Relaxed surfaces of ReScCs2C6N6 (Fm-3m)

Miller indices refer to the conventional cell with roughly a = 10.7 Å. A slab's termination, or an adsorbate's site, needn't be the most stable one. Unless it was free, the lattice is the bulk crystal's, which may come from another functional.

A (100) slab (12 C, 4 Cs, 12 N, 2 Re and 2 Sc atoms), relaxed in r2SCAN+rVV10 with the first 16 atoms held:
32
Lattice="7.5856 0 0 0 7.5856 0 0 0 25.0815" pbc="T T F"
Sc 0 0 11.528
N 1.527 1.527 11.528
N 6.059 1.527 11.528
C 2.36 2.36 11.528
C 5.226 2.36 11.528
Re 3.793 3.793 11.528
C 2.36 5.226 11.528
C 5.226 5.226 11.528
N 1.527 6.059 11.528
N 6.059 6.059 11.528
C 3.793 3.793 13.554
N 0 0 13.687
Cs 3.793 0 14.21
Cs 0 3.793 14.21
N 3.793 3.793 14.732
C 0 0 14.865
C 0 0 8.142
N 3.793 3.793 8.258
Cs 3.793 0 9.241
Cs 0 3.793 9.241
N 0 0 9.314
C 3.793 3.793 9.43
Re 0 0 16.762
Sc 3.793 3.793 16.782
C 1.438 1.438 16.867
C 6.148 1.438 16.867
N 2.271 2.271 16.929
N 5.314 2.271 16.929
N 2.271 5.314 16.929
N 5.314 5.314 16.929
C 1.438 6.148 16.867
C 6.148 6.148 16.867

A (110) slab (18 C, 6 Cs, 18 N, 3 Re and 3 Sc atoms), relaxed in r2SCAN+rVV10 with the first 16 atoms held:
48
Lattice="7.5856 0 0 0 10.7276 0 0 0 28.4978" pbc="T T F"
N 2.266 0 12.722
N 5.319 0 12.722
C 2.36 5.364 12.816
C 5.226 5.364 12.816
Sc 3.793 0 14.249
N 3.793 2.159 14.249
Cs 0 2.682 14.249
C 3.793 3.338 14.249
Re 3.793 5.364 14.249
C 3.793 7.39 14.249
Cs 0 8.046 14.249
N 3.793 8.569 14.249
C 2.36 5.364 15.682
C 5.226 5.364 15.682
N 2.266 0 15.776
N 5.319 0 15.776
N 2.258 0 8.138
N 5.327 0 8.138
C 1.42 0 8.951
C 6.166 0 8.951
Cs 3.793 1.974 10.091
Cs 3.793 8.754 10.091
N 0 3.246 10.275
N 0 7.481 10.275
C 0 2.05 10.367
C 0 8.678 10.367
Re 0 0 10.478
Sc 0 5.364 10.626
C 1.421 0 11.89
C 6.164 0 11.89
N 1.548 5.364 11.957
N 6.038 5.364 11.957
N 1.548 5.364 16.54
N 6.038 5.364 16.54
C 1.421 0 16.608
C 6.164 0 16.608
Sc 0 5.364 17.872
Re 0 0 18.02
C 0 2.05 18.13
C 0 8.678 18.13
N 0 3.246 18.222
N 0 7.481 18.222
Cs 3.793 1.974 18.407
Cs 3.793 8.754 18.407
C 1.42 0 19.546
C 6.166 0 19.546
N 2.258 0 20.359
N 5.327 0 20.359

A (410) slab (48 C, 16 Cs, 48 N, 8 Re and 8 Sc atoms), relaxed in r2SCAN+rVV10 with the first 57 atoms held:
128
Lattice="10.7276 0 0 -5.3638 22.1156 0 0 0 29.3727" pbc="T T F"
Sc 0 5.204 12.6
N 2.159 5.204 12.6
C 3.338 5.204 12.6
Re 5.364 5.204 12.6
C 7.39 5.204 12.6
N 8.569 5.204 12.6
C 5.364 7.169 13.091
N 0 7.298 13.124
N 0 16.135 13.107
C 5.364 16.102 13.236
Cs -2.682 18.863 13.25
Cs 2.682 18.863 13.25
C 5.364 21.624 13.265
N 5.364 8.313 13.377
C 0 8.442 13.409
N 0 21.592 13.394
C -2.026 10.407 13.901
Re 0 10.407 13.901
C 2.026 10.407 13.901
N 3.205 10.407 13.901
Sc 5.364 10.407 13.901
N 7.523 10.407 13.901
C 0 12.373 14.392
N 5.364 12.502 14.425
N 5.364 21.338 14.408
C 0 21.306 14.537
Cs 2.682 1.951 14.551
Cs 8.046 1.951 14.551
C 5.364 4.712 14.566
N 0 4.68 14.695
N 0 13.516 14.678
C 5.364 13.645 14.71
C -3.338 15.611 15.202
N -2.159 15.611 15.202
Sc 0 15.611 15.202
N 2.159 15.611 15.202
C 3.338 15.611 15.202
Re 5.364 15.611 15.202
N 5.364 4.426 15.709
C 5.364 17.577 15.693
N 0 17.706 15.725
C 0 4.394 15.838
Cs 2.682 7.155 15.852
Cs 8.046 7.155 15.852
C 0 9.916 15.867
N 5.364 9.884 15.995
N 5.364 18.72 15.979
C 0 18.849 16.011
N -3.205 20.815 16.503
C -2.026 20.815 16.503
Re 0 20.815 16.503
C 2.026 20.815 16.503
N 3.205 20.815 16.503
Sc 5.364 20.815 16.503
C 5.364 0.665 16.994
N 0 0.794 17.026
N 0 9.63 17.01
N 0 1.574 8.454
C 0 0.867 9.389
C 0 6.281 9.379
N 5.364 6.458 9.58
Cs 2.345 3.291 9.747
Cs 8.383 3.291 9.747
N 0 5.806 10.45
C 5.364 5.931 10.626
N 0 10.915 10.674
C 5.364 11.395 10.669
Cs 2.633 8.471 10.948
Cs 8.095 8.471 10.948
N 5.364 18.959 10.997
C 5.364 20.125 10.951
C -3.316 22.113 11.241
N -2.124 22.059 11.16
N 2.124 22.059 11.16
C 3.316 22.113 11.241
Re 0 0.08 11.348
Sc 5.364 0.155 11.487
N 5.364 2.189 11.589
C 0 10.807 11.841
N 5.364 10.967 11.76
C 0 1.986 11.856
C 5.364 3.317 11.989
N 0 3.156 12.084
N 5.364 16.072 12.065
C 0 16.853 12.182
Cs -2.844 13.684 12.335
Cs 2.844 13.684 12.335
C 5.364 9.544 17.135
C 5.364 15.245 17.141
N 5.364 1.818 17.242
Cs -2.508 12.291 17.184
Cs 2.508 12.291 17.184
C 0 1.948 17.268
N 0 15.038 17.273
Re 0 3.93 17.679
Sc 5.364 3.874 17.689
C 2.033 3.9 17.772
N 3.212 3.879 17.82
N 7.516 3.879 17.82
C 8.695 3.9 17.772
C 0 5.86 18.283
N 5.364 15.152 18.337
C 0 14.677 18.417
N 5.364 5.894 18.452
C 0 20.161 18.48
N 0 6.987 18.635
Cs -2.076 17.419 18.614
Cs 2.076 17.419 18.614
C 5.364 7.05 18.654
Sc 0 9.091 18.993
Re 5.364 9.081 18.974
N -2.155 9.036 19.125
N 2.155 9.036 19.125
C 3.331 9.045 19.074
C 7.397 9.045 19.074
C 5.364 11.016 19.348
N 5.364 12.2 19.481
N 0 19.605 19.509
N 0 11.082 19.714
C 0 12.254 19.888
Sc 5.364 14.136 20.065
Re 0 14.221 20.248
N -3.235 14.335 20.443
C -2.05 14.268 20.368
C 2.05 14.268 20.368
N 3.235 14.335 20.443
C 0 16.134 21.072
N 0 17.179 21.593

A (210) slab (30 C, 10 Cs, 30 N, 5 Re and 5 Sc atoms), relaxed in r2SCAN+rVV10 with the first 36 atoms held:
80
Lattice="10.7276 0 0 -5.3638 11.9939 0 0 0 30.2747" pbc="T T F"
N 0 8.162 12.49
C 5.364 8.102 12.608
C 0 4.211 12.928
N 5.364 4.33 12.988
Cs -2.682 10.794 13.221
Cs 2.682 10.794 13.221
N 0 5.265 13.455
C 5.364 5.384 13.515
C 0 1.493 13.834
N 5.364 1.433 13.953
N -2.159 7.196 14.421
Sc 0 7.196 14.421
N 2.159 7.196 14.421
C 3.338 7.196 14.421
Re 5.364 7.196 14.421
C 7.39 7.196 14.421
N 0 0.966 14.888
C 5.364 0.906 15.007
C 5.364 9.009 15.327
N 0 9.127 15.386
Cs 2.682 3.598 15.62
Cs 8.046 3.598 15.62
N 5.364 10.063 15.854
C 0 10.182 15.913
C 5.364 6.29 16.233
N 0 6.231 16.352
Sc 0 0 16.82
N 2.159 0 16.82
C 3.338 0 16.82
Re 5.364 0 16.82
C 7.39 0 16.82
N 8.569 0 16.82
N 5.364 5.763 17.287
C 0 5.704 17.406
C 5.364 1.812 17.726
N 0 1.931 17.785
N 0 6.991 7.833
C 0 7.916 8.546
N 0 4.182 9.329
N -3.231 9.503 9.51
N 3.231 9.503 9.51
C -2.049 9.572 9.622
C 2.049 9.572 9.622
Re 0 9.607 9.763
Sc 5.364 9.74 9.836
C 0 3.442 10.234
Cs -2.073 6.113 10.614
Cs 2.073 6.113 10.614
C 0 11.429 10.587
N 5.364 11.523 10.683
N 5.364 0.526 11.053
C 0 0.626 11.159
N 5.364 8.584 11.527
C 0 8.758 11.45
N 3.221 2.544 11.917
N 7.507 2.544 11.917
Re 0 2.381 12.032
C 2.043 2.458 11.967
C 8.685 2.458 11.967
Sc 5.364 2.344 12.111
Cs -2.222 8.536 18.145
Cs 2.222 8.536 18.145
N 5.364 2.844 18.316
C 0 3.017 18.268
N 5.364 10.909 18.782
C 0 11.343 18.82
Sc 5.364 4.745 19.042
Re 0 4.771 19.181
C -2.049 4.818 19.303
C 2.049 4.818 19.303
N 3.242 4.846 19.395
N 7.486 4.846 19.395
C 5.364 9.937 19.436
C 0 6.692 20.04
N 0 11.26 19.988
Cs 2.405 1.186 20.079
Cs 8.323 1.186 20.079
N 0 7.842 20.264
C 0 3.547 20.903
N 0 2.633 21.638
